Relaxed structures: ZnS0.1875Se0.8125/Zn0.4375Mg0.5625S on Zn0.4375Mg0.5625S(110)

Each layer is strained to the substrate's lattice, and an alloy is one quasirandom cell.

Bulk ZnS0.1875Se0.8125, strained in its (110) plane (3 S, 13 Se and 16 Zn atoms), relaxed in r2SCAN+rVV10:
32
Lattice="7.8149 0 0 0 11.052 0 0 0 7.9911" pbc="T T T"
S 1.928 4.136 1.019
Se 5.882 4.139 1.018
Zn 3.845 5.464 1.007
Se 1.93 9.657 1.019
Se 5.885 9.655 1.023
Zn 3.909 11.043 1.009
Zn 7.814 0.07 1.063
Zn 0.058 5.541 1.059
Zn 1.895 2.783 2.934
S 0.014 1.393 2.988
Se 3.895 1.394 2.986
Zn 5.922 2.726 2.992
S 0.011 6.879 2.985
Se 3.898 6.877 2.985
Zn 1.895 8.248 2.999
Zn 5.921 8.225 2.992
Zn 0.005 0.081 4.93
Zn 0.005 5.59 4.932
Zn 3.902 0.018 4.986
Se 1.931 4.124 4.977
Se 5.885 4.131 4.975
Zn 3.904 5.513 4.988
Se 1.933 9.663 4.974
Se 5.881 9.661 4.97
Se 0.014 1.38 7
Se 3.894 1.387 7.004
Zn 5.871 2.788 6.996
Se 0.007 6.875 7.002
Se 3.902 6.877 7.004
Zn 1.946 8.313 6.99
Zn 5.871 8.306 6.995
Zn 1.943 2.844 7.057

A superlattice of the two layers (18 Mg, 38 S, 26 Se and 46 Zn atoms), relaxed in r2SCAN:
128
Lattice="7.8149 0 0 0 11.052 0 0 0 31.62" pbc="T T T"
Zn 3.902 0.029 0.97
Zn 0.008 0.101 1.043
Se 5.881 4.205 1.036
Zn 3.832 5.525 1.008
Se 1.932 9.661 0.968
Se 5.886 9.698 1.044
S 1.922 4.19 1.06
Zn 0.062 5.611 1.055
S 0.016 1.431 2.974
Se 3.891 1.427 2.963
Zn 1.895 2.826 2.962
Zn 5.919 2.769 2.997
S 0.009 6.932 2.993
Se 3.898 6.932 2.991
Zn 1.894 8.302 2.99
Zn 5.92 8.283 3.02
Zn 0.004 0.132 4.926
Zn 0.003 5.625 4.934
Zn 3.902 0.058 4.977
Se 1.933 4.166 4.998
Se 5.881 4.168 4.985
Zn 3.904 5.561 4.987
Se 1.93 9.711 4.971
Se 5.883 9.708 4.998
Se 0.014 1.42 7.007
Se 3.893 1.425 7.007
Zn 5.87 2.827 7.011
Se 0.009 6.912 7.01
Se 3.896 6.922 7.006
Zn 5.87 8.338 7.019
Zn 1.941 8.363 6.996
Zn 1.943 2.881 7.079
Zn 3.907 0.037 9.012
S 1.932 4.179 9.025
Se 5.879 4.179 9.025
Zn 3.846 5.507 8.998
Se 1.932 9.693 9.031
Se 5.882 9.694 9.034
Zn 0 0.101 9.06
Zn 0.058 5.573 9.061
Zn 1.898 2.831 10.943
S 0.014 1.448 10.972
Se 3.894 1.437 10.995
Zn 5.918 2.774 11.007
S 0.01 6.909 10.992
Se 3.899 6.914 10.975
Zn 1.894 8.278 11.018
Zn 5.922 8.263 11.005
Zn 0.003 0.137 12.9
Zn 0.002 5.631 12.949
Zn 3.904 0.046 12.989
Se 1.931 4.157 13.001
Se 5.884 4.161 13.009
Zn 3.906 5.559 12.977
Se 1.923 9.708 12.991
Se 5.891 9.707 12.976
Se 3.908 6.991 14.943
Se 3.904 1.388 15.034
Se 7.814 1.361 15.008
Zn 5.877 2.819 15.047
Se 0.004 6.94 15.009
Zn 5.878 8.405 15.046
Zn 1.932 2.824 15.058
Zn 1.941 8.401 15.052
S 5.912 4.164 16.941
S 1.897 4.115 16.999
Zn 0.006 5.5 16.988
Mg 3.894 5.503 16.977
S 1.957 9.669 17.009
S 5.859 9.689 16.994
Zn 0.01 10.979 16.999
Zn 3.897 10.994 17.013
S 0 6.932 18.845
S 0.056 1.322 18.873
S 3.856 1.343 18.881
Zn 1.945 2.695 18.865
Mg 5.877 2.706 18.871
S 3.907 6.971 18.895
Zn 1.948 8.258 18.886
Zn 5.867 8.261 18.854
S 1.955 4.039 20.797
Mg 0.024 5.516 20.838
Mg 3.886 5.518 20.843
S 5.867 9.57 20.791
Mg 0.021 10.96 20.848
S 5.863 4.109 20.852
S 1.947 9.509 20.87
Mg 3.886 10.96 20.851
Mg 1.94 2.699 22.843
Mg 5.875 2.708 22.836
S 3.859 6.917 22.826
Zn 1.951 8.254 22.85
Mg 5.876 8.269 22.843
S 3.909 1.277 22.867
S 7.814 1.253 22.869
S 0.061 6.874 22.87
S 1.899 4.124 24.823
S 5.914 4.189 24.756
Zn 0.019 5.534 24.788
Mg 3.887 5.529 24.798
S 1.957 9.631 24.764
S 5.861 9.699 24.822
Zn 0.023 10.98 24.798
Zn 3.886 10.991 24.786
S 0.062 1.308 26.687
S 3.853 1.338 26.662
Zn 1.944 2.702 26.684
Mg 5.88 2.707 26.67
S 7.813 6.947 26.655
S 3.915 6.986 26.725
Zn 1.95 8.264 26.676
Zn 5.871 8.29 26.685
S 1.954 4.047 28.603
S 5.86 4.116 28.641
Mg 0.024 5.509 28.636
S 5.865 9.575 28.63
Mg 3.883 5.513 28.66
S 1.952 9.5 28.664
Mg 0.029 10.965 28.691
Mg 3.88 10.967 28.651
S 3.89 1.316 30.646
Mg 5.862 2.71 30.613
Zn 1.949 8.203 30.613
Mg 5.861 8.193 30.626
S 0.016 1.324 30.678
Mg 1.95 2.771 30.682
S 0.062 6.839 30.685
S 3.84 6.84 30.696
